Relaxed crystal structures

Sr2V2O7 (P-1), relaxed in r2SCAN:
{"group": "P-1", "cell": {"a": 7.052, "b": 7.1, "c": 12.979, "alpha": 99.2, "beta": 93.59, "gamma": 90.88}, "sites": [["Sr", "2i", 0.0751, 0.3421, 0.3444], ["Sr", "2i", 0.2472, 0.7336, 0.1535], ["Sr", "2i", 0.3291, 0.2859, 0.6389], ["Sr", "2i", 0.3656, 0.8738, 0.8621], ["V", "2i", 0.158, 0.8189, 0.4173], ["V", "2i", 0.165, 0.196, 0.0891], ["V", "2i", 0.2203, 0.3987, 0.8909], ["V", "2i", 0.4453, 0.8023, 0.6133], ["O", "2i", 0.0089, 0.3266, 0.5455], ["O", "2i", 0.0074, 0.8717, 0.8406], ["O", "2i", 0.0495, 0.971, 0.3506], ["O", "2i", 0.0731, 0.2827, 0.9723], ["O", "2i", 0.0742, 0.4341, 0.7887], ["O", "2i", 0.3003, 0.6748, 0.3406], ["O", "2i", 0.3013, 0.3629, 0.1652], ["O", "2i", 0.3026, 0.6586, 0.6706], ["O", "2i", 0.3043, 0.9363, 0.5305], ["O", "2i", 0.309, 0.0093, 0.0533], ["O", "2i", 0.3133, 0.6032, 0.9576], ["O", "2i", 0.3843, 0.3182, 0.4507], ["O", "2i", 0.3912, 0.2526, 0.8405], ["O", "2i", 0.4586, 0.0338, 0.29]]}

Ca2V2O7 (P-1), relaxed in r2SCAN:
{"group": "P-1", "cell": {"a": 6.811, "b": 6.94, "c": 12.505, "alpha": 100.75, "beta": 95.55, "gamma": 90.6}, "sites": [["Ca", "2i", 0.0466, 0.3338, 0.3517], ["Ca", "2i", 0.2766, 0.7368, 0.1491], ["Ca", "2i", 0.3076, 0.2881, 0.6333], ["Ca", "2i", 0.3709, 0.8596, 0.8667], ["V", "2i", 0.1767, 0.8284, 0.4223], ["V", "2i", 0.1593, 0.2013, 0.0866], ["V", "2i", 0.2066, 0.3868, 0.8819], ["V", "2i", 0.4709, 0.788, 0.6231], ["O", "2i", -0.0149, 0.3375, 0.5467], ["O", "2i", 0.0142, 0.8488, 0.8344], ["O", "2i", 0.0475, 0.9915, 0.3671], ["O", "2i", 0.0498, 0.2738, 0.9625], ["O", "2i", 0.0569, 0.4237, 0.7743], ["O", "2i", 0.3363, 0.713, 0.3381], ["O", "2i", 0.3093, 0.3849, 0.1507], ["O", "2i", 0.3114, 0.6427, 0.6738], ["O", "2i", 0.3257, 0.9448, 0.5476], ["O", "2i", 0.307, 0.0069, 0.0475], ["O", "2i", 0.312, 0.5971, 0.9525], ["O", "2i", 0.3601, 0.3314, 0.4515], ["O", "2i", 0.3778, 0.229, 0.8288], ["O", "2i", 0.4142, 0.0701, 0.2675]]}

Ca2Nb2O7 (P-1), relaxed in r2SCAN:
{"group": "P-1", "cell": {"a": 7.327, "b": 6.991, "c": 7.303, "alpha": 104.76, "beta": 94.69, "gamma": 115}, "sites": [["Ca", "2i", 0.167, 0.794, 0.7747], ["Ca", "2i", 0.2254, 0.2849, 0.676], ["Nb", "2i", 0.3131, 0.7897, 0.3258], ["Nb", "2i", 0.3287, 0.2437, 0.1947], ["O", "2i", 0.0422, 0.6012, 0.3099], ["O", "2i", 0.1325, 0.1884, 0.3459], ["O", "2i", 0.2283, 0.1611, 0.9345], ["O", "2i", 0.2945, 0.9085, 0.1283], ["O", "2i", 0.3472, 0.0015, 0.5708], ["O", "2i", 0.3944, 0.6597, 0.7015], ["O", "2i", 0.401, 0.5643, 0.2416]]}

Sr2Nb2O7 (P-1), relaxed in r2SCAN:
{"group": "P-1", "cell": {"a": 7.313, "b": 7.239, "c": 12.663, "alpha": 94.24, "beta": 99.33, "gamma": 96.23}, "sites": [["Sr", "2i", 0.0472, 0.3633, 0.336], ["Sr", "2i", 0.2033, 0.7817, 0.1628], ["Sr", "2i", 0.3961, 0.4025, 0.6301], ["Sr", "2i", 0.336, 0.9101, 0.8661], ["Nb", "2i", 0.1258, 0.8592, 0.4645], ["Nb", "2i", 0.2238, 0.228, 0.1104], ["Nb", "2i", 0.3359, 0.4203, 0.898], ["Nb", "2i", 0.5347, 0.8734, 0.6039], ["O", "2i", 0.0407, 0.3501, 0.5772], ["O", "2i", -0.0198, 0.8821, 0.8425], ["O", "2i", -0.0064, 1.0536, 0.4059], ["O", "2i", 0.1296, 0.3188, 0.9646], ["O", "2i", 0.216, 0.552, 0.7952], ["O", "2i", 0.2869, 0.8557, 0.358], ["O", "2i", 0.2594, 0.4579, 0.1976], ["O", "2i", 0.2861, 0.7332, 0.5836], ["O", "2i", 0.3642, 1.0626, 0.537], ["O", "2i", 0.3101, 0.0087, 0.0478], ["O", "2i", 0.5081, 0.6456, 0.9524], ["O", "2i", 0.37, 0.3489, 0.4273], ["O", "2i", 0.4192, 0.2417, 0.8145], ["O", "2i", 0.4079, 0.133, 0.2455]]}
